Relaxed structures from a DFT study of Al(NMe2)3 adsorbed on bare TiN(100)

They can include metastable forms and reference structures, such as a clean host or a free molecule. Learned potentials proposed many of the starting structures, and made any amorphous part.

A slab (AlC6H18N55Ti52), relaxed in r2SCAN+rVV10 with the first 52 atoms held:
132
Lattice="10.77 0 0 0 10.77 0 0 0 30" pbc="T T F"
N 0 0 5
Ti 2.071 0.414 5
N 4.142 0.828 5
Ti 6.213 1.243 5
N 8.285 1.657 5
Ti 10.356 2.071 5
N 1.657 2.485 5
Ti 3.728 2.9 5
N 5.799 3.314 5
Ti 7.87 3.728 5
N 9.941 4.142 5
Ti 1.243 4.557 5
N 3.314 4.971 5
Ti 5.385 5.385 5
N 7.456 5.799 5
Ti 9.527 6.213 5
N 0.828 6.628 5
Ti 2.9 7.042 5
N 4.971 7.456 5
Ti 7.042 7.87 5
N 9.113 8.285 5
Ti 0.414 8.699 5
N 2.485 9.113 5
Ti 4.557 9.527 5
N 6.628 9.941 5
Ti 8.699 10.356 5
Ti 0 0 7.112
N 2.071 0.414 7.112
Ti 4.142 0.828 7.112
N 6.213 1.243 7.112
Ti 8.285 1.657 7.112
N 10.356 2.071 7.112
Ti 1.657 2.485 7.112
N 3.728 2.9 7.112
Ti 5.799 3.314 7.112
N 7.87 3.728 7.112
Ti 9.941 4.142 7.112
N 1.243 4.557 7.112
Ti 3.314 4.971 7.112
N 5.385 5.385 7.112
Ti 7.456 5.799 7.112
N 9.527 6.213 7.112
Ti 0.828 6.628 7.112
N 2.9 7.042 7.112
Ti 4.971 7.456 7.112
N 7.042 7.87 7.112
Ti 9.113 8.285 7.112
N 0.414 8.699 7.112
Ti 2.485 9.113 7.112
N 4.557 9.527 7.112
Ti 6.628 9.941 7.112
N 8.699 10.356 7.112
Ti 2.075 0.407 9.216
N 4.139 0.826 9.232
Ti 6.205 1.244 9.213
N 8.284 1.653 9.231
Ti 10.355 2.079 9.22
N 1.655 2.487 9.233
Ti 3.728 2.891 9.211
N 5.801 3.314 9.233
Ti 7.873 3.74 9.217
N 9.94 4.15 9.239
Ti 1.233 4.576 9.226
N 3.316 4.97 9.234
Ti 5.394 5.382 9.221
N 7.463 5.804 9.249
N 0.828 6.626 9.247
Ti 2.874 7.039 9.223
N 4.97 7.455 9.233
Ti 7.069 7.869 9.223
N 9.116 8.286 9.243
Ti 0.397 8.671 9.245
N 2.48 9.109 9.234
Ti 4.557 9.533 9.213
N 6.627 9.94 9.23
Ti 8.7 10.334 9.224
N 0 10.767 9.236
Ti 9.541 6.233 9.301
Ti 0.007 0.024 11.222
Ti 4.137 0.829 11.226
Ti 8.277 1.643 11.214
Ti 1.664 2.485 11.218
Ti 5.803 3.302 11.223
Ti 9.94 4.078 11.231
Ti 3.342 4.955 11.221
Ti 7.399 5.784 11.248
Ti 4.959 7.459 11.213
Ti 2.491 9.125 11.222
Ti 6.601 9.944 11.218
N 1.258 4.538 11.344
Ti 0.931 6.616 11.342
N 7.025 7.872 11.335
Ti 9.077 8.378 11.329
N 2.074 0.415 11.383
N 6.205 1.243 11.377
N 10.354 2.071 11.389
N 3.73 2.892 11.378
N 7.859 3.72 11.353
N 5.388 5.379 11.391
N 2.925 7.042 11.366
N 0.42 8.713 11.364
N 4.554 9.53 11.38
N 8.684 10.378 11.364
N 9.524 6.199 11.596
H 9.203 3.636 13.518
Al 9.745 6.605 13.461
N 0.878 6.594 13.62
N 9.006 8.345 13.643
H 1.521 8.608 13.694
H 10.701 9.609 13.739
H 7.11 9.294 13.77
H 0.762 4.486 13.881
H 7.067 7.525 13.926
H 2.385 5.16 14.041
H 9.156 10.409 14.045
H 2.752 7.415 14.121
C 1.686 7.661 14.208
C 7.643 8.416 14.176
C 9.728 9.487 14.21
C 1.319 5.346 14.253
C 8.929 4 14.515
N 8.917 5.439 14.584
H 7.94 3.562 14.727
H 9.643 3.554 15.229
H 1.201 5.388 15.345
H 1.464 7.812 15.274
H 7.648 8.535 15.267
H 9.883 9.38 15.294
C 8.634 5.857 15.944
H 8.775 6.933 16.065
H 7.602 5.621 16.246
H 9.3 5.359 16.668

A slab (AlC6H18N55Ti52), relaxed in r2SCAN+rVV10 with the first 52 atoms held:
132
Lattice="10.77 0 0 0 10.77 0 0 0 30" pbc="T T F"
N 0 0 5
Ti 2.071 0.414 5
N 4.142 0.828 5
Ti 6.213 1.243 5
N 8.285 1.657 5
Ti 10.356 2.071 5
N 1.657 2.485 5
Ti 3.728 2.9 5
N 5.799 3.314 5
Ti 7.87 3.728 5
N 9.941 4.142 5
Ti 1.243 4.557 5
N 3.314 4.971 5
Ti 5.385 5.385 5
N 7.456 5.799 5
Ti 9.527 6.213 5
N 0.828 6.628 5
Ti 2.9 7.042 5
N 4.971 7.456 5
Ti 7.042 7.87 5
N 9.113 8.285 5
Ti 0.414 8.699 5
N 2.485 9.113 5
Ti 4.557 9.527 5
N 6.628 9.941 5
Ti 8.699 10.356 5
Ti 0 0 7.112
N 2.071 0.414 7.112
Ti 4.142 0.828 7.112
N 6.213 1.243 7.112
Ti 8.285 1.657 7.112
N 10.356 2.071 7.112
Ti 1.657 2.485 7.112
N 3.728 2.9 7.112
Ti 5.799 3.314 7.112
N 7.87 3.728 7.112
Ti 9.941 4.142 7.112
N 1.243 4.557 7.112
Ti 3.314 4.971 7.112
N 5.385 5.385 7.112
Ti 7.456 5.799 7.112
N 9.527 6.213 7.112
Ti 0.828 6.628 7.112
N 2.9 7.042 7.112
Ti 4.971 7.456 7.112
N 7.042 7.87 7.112
Ti 9.113 8.285 7.112
N 0.414 8.699 7.112
Ti 2.485 9.113 7.112
N 4.557 9.527 7.112
Ti 6.628 9.941 7.112
N 8.699 10.356 7.112
N 10.768 -0.001 9.226
Ti 2.09 0.416 9.214
N 4.138 0.83 9.225
N 8.275 1.654 9.229
Ti 10.349 2.074 9.218
N 1.659 2.487 9.23
Ti 3.754 2.886 9.244
Ti 7.852 3.72 9.22
N 9.939 4.143 9.229
Ti 1.249 4.563 9.212
N 3.321 4.967 9.238
Ti 5.39 5.363 9.232
N 7.455 5.804 9.237
Ti 9.534 6.213 9.21
N 0.832 6.626 9.232
Ti 2.898 7.044 9.214
N 4.973 7.457 9.241
Ti 7.041 7.893 9.233
N 9.111 8.285 9.233
Ti 0.411 8.689 9.211
N 2.49 9.112 9.229
Ti 4.574 9.553 9.242
Ti 8.671 10.353 9.216
Ti 6.191 1.24 9.301
N 5.802 3.309 9.263
N 6.623 9.947 9.265
Ti 8.354 1.664 11.209
Ti 1.62 2.499 11.217
Ti 9.939 4.153 11.213
Ti 3.312 4.973 11.224
Ti 7.465 5.825 11.223
Ti 0.832 6.622 11.225
Ti 4.969 7.442 11.225
Ti 9.132 8.281 11.221
Ti 2.473 9.086 11.216
Ti 0.01 10.764 11.203
N 2.031 0.403 11.345
Ti 4.01 0.806 11.286
Ti 5.834 3.39 11.349
N 7.892 3.741 11.335
Ti 6.671 9.887 11.349
N 8.717 10.351 11.327
N 10.352 2.073 11.394
N 3.713 2.909 11.36
N 1.244 4.562 11.382
N 5.388 5.396 11.405
N 9.537 6.213 11.378
N 2.897 7.04 11.383
N 7.056 7.866 11.409
N 0.412 8.691 11.382
N 4.55 9.513 11.359
N 6.202 1.245 11.501
Al 5.78 1.177 13.36
N 3.938 0.78 13.606
H 8.639 0.821 13.632
H 3.098 2.721 13.649
H 4.022 9.438 13.647
H 8.239 2.722 13.713
N 6.125 3.015 13.757
N 6.851 10.429 13.788
H 1.952 1.403 13.9
H 2.414 10.126 13.872
C 2.972 1.754 14.122
H 4.267 4.004 14.05
H 7.735 4.348 14.109
H 8.89 9.919 14.074
C 3.482 10.253 14.112
C 8.212 0.001 14.214
H 5.581 8.78 14.223
C 7.479 3.289 14.25
C 5.251 3.93 14.503
H 5.683 4.937 14.481
H 7.281 8.519 14.551
C 6.477 9.264 14.598
H 3.042 1.873 15.212
H 3.576 10.176 15.204
H 8.246 0.292 15.275
H 7.576 3.06 15.322
H 5.131 3.642 15.558
H 6.32 9.514 15.658

A slab (AlC6H18N55Ti52), relaxed in rev-vdW-DF2 with the first 52 atoms held:
132
Lattice="10.7851 0 0 0 10.7851 0 0 0 30.042" pbc="T T F"
N 0 0 5.007
Ti 2.074 0.415 5.007
N 4.148 0.829 5.007
Ti 6.222 1.245 5.007
N 8.297 1.659 5.007
Ti 10.37 2.074 5.007
N 1.659 2.489 5.007
Ti 3.733 2.904 5.007
N 5.807 3.319 5.007
Ti 7.881 3.733 5.007
N 9.955 4.148 5.007
Ti 1.245 4.563 5.007
N 3.319 4.978 5.007
Ti 5.393 5.393 5.007
N 7.466 5.807 5.007
Ti 9.54 6.222 5.007
N 0.829 6.637 5.007
Ti 2.904 7.052 5.007
N 4.978 7.466 5.007
Ti 7.052 7.881 5.007
N 9.126 8.297 5.007
Ti 0.415 8.711 5.007
N 2.489 9.126 5.007
Ti 4.563 9.54 5.007
N 6.637 9.955 5.007
Ti 8.711 10.37 5.007
Ti 0 0 7.122
N 2.074 0.415 7.122
Ti 4.148 0.829 7.122
N 6.222 1.245 7.122
Ti 8.297 1.659 7.122
N 10.37 2.074 7.122
Ti 1.659 2.489 7.122
N 3.733 2.904 7.122
Ti 5.807 3.319 7.122
N 7.881 3.733 7.122
Ti 9.955 4.148 7.122
N 1.245 4.563 7.122
Ti 3.319 4.978 7.122
N 5.393 5.393 7.122
Ti 7.466 5.807 7.122
N 9.54 6.222 7.122
Ti 0.829 6.637 7.122
N 2.904 7.052 7.122
Ti 4.978 7.466 7.122
N 7.052 7.881 7.122
Ti 9.126 8.297 7.122
N 0.415 8.711 7.122
Ti 2.489 9.126 7.122
N 4.563 9.54 7.122
Ti 6.637 9.955 7.122
N 8.711 10.37 7.122
Ti 2.078 0.408 9.225
N 4.145 0.828 9.246
Ti 6.214 1.245 9.222
N 8.296 1.655 9.244
Ti 10.37 2.081 9.228
N 1.657 2.491 9.246
Ti 3.733 2.896 9.221
N 5.809 3.319 9.246
Ti 7.884 3.744 9.227
Ti 1.235 4.583 9.236
N 3.321 4.977 9.246
Ti 5.401 5.39 9.228
Ti 2.878 7.049 9.233
N 4.977 7.466 9.246
Ti 7.079 7.881 9.234
N 2.483 9.122 9.247
Ti 4.563 9.545 9.221
N 6.636 9.954 9.243
Ti 8.713 10.348 9.234
N 0.001 10.781 9.248
N 9.954 4.156 9.253
N 7.473 5.813 9.262
Ti 9.555 6.243 9.308
N 0.829 6.635 9.258
N 9.128 8.298 9.254
Ti 0.397 8.682 9.257
Ti 0.008 0.023 11.236
Ti 4.143 0.83 11.241
Ti 8.288 1.646 11.227
Ti 1.666 2.488 11.232
Ti 5.811 3.307 11.237
Ti 9.955 4.086 11.244
Ti 3.346 4.962 11.234
Ti 4.967 7.47 11.227
Ti 2.495 9.138 11.235
Ti 6.61 9.959 11.232
Ti 7.411 5.794 11.26
Ti 9.091 8.387 11.345
N 2.077 0.415 11.396
N 6.214 1.245 11.391
N 10.369 2.075 11.403
N 3.735 2.896 11.392
N 7.87 3.725 11.368
N 1.259 4.544 11.36
N 5.396 5.387 11.404
Ti 0.929 6.626 11.357
N 2.928 7.051 11.382
N 7.034 7.884 11.353
N 0.421 8.725 11.384
N 4.561 9.543 11.394
N 8.696 10.392 11.378
N 9.534 6.204 11.621
Al 9.762 6.619 13.497
H 9.025 3.663 13.554
N 0.891 6.595 13.646
N 9.021 8.372 13.665
H 1.533 8.621 13.732
H 7.119 9.328 13.815
H 10.729 9.636 13.761
H 0.759 4.477 13.901
H 7.074 7.543 13.94
H 2.398 5.145 14.063
H 2.778 7.418 14.147
H 9.174 10.448 14.065
C 1.703 7.663 14.241
C 7.656 8.434 14.206
C 9.747 9.517 14.233
C 1.326 5.338 14.277
C 8.88 4.028 14.585
N 8.937 5.47 14.656
H 7.89 3.636 14.906
H 9.645 3.539 15.229
H 1.485 7.803 15.318
H 7.663 8.533 15.308
H 9.9 9.412 15.326
H 1.209 5.379 15.378
C 8.754 5.906 16.031
H 8.918 6.989 16.134
H 7.732 5.686 16.405
H 9.463 5.399 16.721

A slab (AlC6H18N55Ti52), relaxed in vdW-DF2 with the first 52 atoms held:
132
Lattice="11.0371 0 0 0 11.0371 0 0 0 30.744" pbc="T T F"
N 0 0 5.124
Ti 2.122 0.424 5.124
N 4.245 0.849 5.124
Ti 6.367 1.274 5.124
N 8.491 1.698 5.124
Ti 10.613 2.122 5.124
N 1.698 2.547 5.124
Ti 3.821 2.972 5.124
N 5.943 3.396 5.124
Ti 8.065 3.821 5.124
N 10.188 4.245 5.124
Ti 1.274 4.67 5.124
N 3.396 5.094 5.124
Ti 5.519 5.519 5.124
N 7.641 5.943 5.124
Ti 9.763 6.367 5.124
N 0.849 6.792 5.124
Ti 2.972 7.217 5.124
N 5.094 7.641 5.124
Ti 7.217 8.065 5.124
N 9.339 8.491 5.124
Ti 0.424 8.915 5.124
N 2.547 9.339 5.124
Ti 4.67 9.763 5.124
N 6.792 10.188 5.124
Ti 8.915 10.613 5.124
Ti 0 0 7.288
N 2.122 0.424 7.288
Ti 4.245 0.849 7.288
N 6.367 1.274 7.288
Ti 8.491 1.698 7.288
N 10.613 2.122 7.288
Ti 1.698 2.547 7.288
N 3.821 2.972 7.288
Ti 5.943 3.396 7.288
N 8.065 3.821 7.288
Ti 10.188 4.245 7.288
N 1.274 4.67 7.288
Ti 3.396 5.094 7.288
N 5.519 5.519 7.288
Ti 7.641 5.943 7.288
N 9.763 6.367 7.288
Ti 0.849 6.792 7.288
N 2.972 7.217 7.288
Ti 5.094 7.641 7.288
N 7.217 8.065 7.288
Ti 9.339 8.491 7.288
N 0.424 8.915 7.288
Ti 2.547 9.339 7.288
N 4.67 9.763 7.288
Ti 6.792 10.188 7.288
N 8.915 10.613 7.288
Ti 2.127 0.417 9.436
Ti 6.359 1.275 9.434
Ti 10.612 2.131 9.441
Ti 3.821 2.963 9.433
Ti 8.068 3.834 9.445
Ti 5.527 5.517 9.442
Ti 4.67 9.769 9.434
N 4.242 0.847 9.47
N 8.49 1.693 9.469
N 1.696 2.551 9.471
N 5.946 3.396 9.47
N 10.186 4.254 9.482
Ti 1.261 4.699 9.46
N 3.399 5.093 9.47
N 7.65 5.949 9.49
Ti 9.782 6.394 9.518
N 0.847 6.79 9.492
Ti 2.936 7.212 9.452
N 5.093 7.641 9.472
Ti 7.254 8.065 9.458
N 9.342 8.49 9.489
Ti 0.399 8.875 9.49
N 2.54 9.335 9.472
N 6.79 10.186 9.467
Ti 8.918 10.583 9.454
N 0.001 11.034 9.474
Ti 0.019 0.035 11.5
Ti 4.236 0.854 11.508
Ti 8.482 1.674 11.493
Ti 1.708 2.552 11.497
Ti 5.952 3.377 11.504
Ti 10.177 4.171 11.513
Ti 3.44 5.069 11.499
Ti 7.575 5.928 11.528
Ti 5.076 7.646 11.492
Ti 2.553 9.363 11.5
Ti 6.749 10.194 11.497
N 2.126 0.428 11.649
N 6.358 1.273 11.643
N 3.824 2.965 11.645
N 8.053 3.807 11.622
N 1.292 4.65 11.615
N 2.996 7.216 11.645
N 7.196 8.07 11.608
Ti 9.295 8.606 11.645
N 0.433 8.934 11.642
N 4.666 9.769 11.647
N 8.9 10.634 11.643
N 10.611 2.127 11.658
N 5.526 5.513 11.659
Ti 0.977 6.768 11.657
N 9.744 6.329 11.954
Al 9.978 6.736 13.84
H 9.049 3.802 13.953
N 0.879 6.714 13.99
N 9.232 8.511 14.009
H 1.513 8.749 14.13
H 0.781 4.582 14.241
H 7.321 9.453 14.24
H 10.93 9.8 14.154
H 7.272 7.679 14.267
H 2.398 5.267 14.43
H 9.383 10.58 14.495
C 1.33 5.439 14.628
H 2.75 7.562 14.557
C 1.68 7.796 14.627
C 7.85 8.548 14.575
C 9.961 9.657 14.624
C 9.025 4.154 14.986
N 9.177 5.607 15.054
H 8.058 3.828 15.405
H 9.814 3.62 15.548
H 1.194 5.472 15.718
H 1.433 7.915 15.692
H 7.873 8.576 15.671
H 10.118 9.51 15.703
C 9.116 6.047 16.458
H 9.323 7.116 16.548
H 8.125 5.862 16.901
H 9.853 5.516 17.085
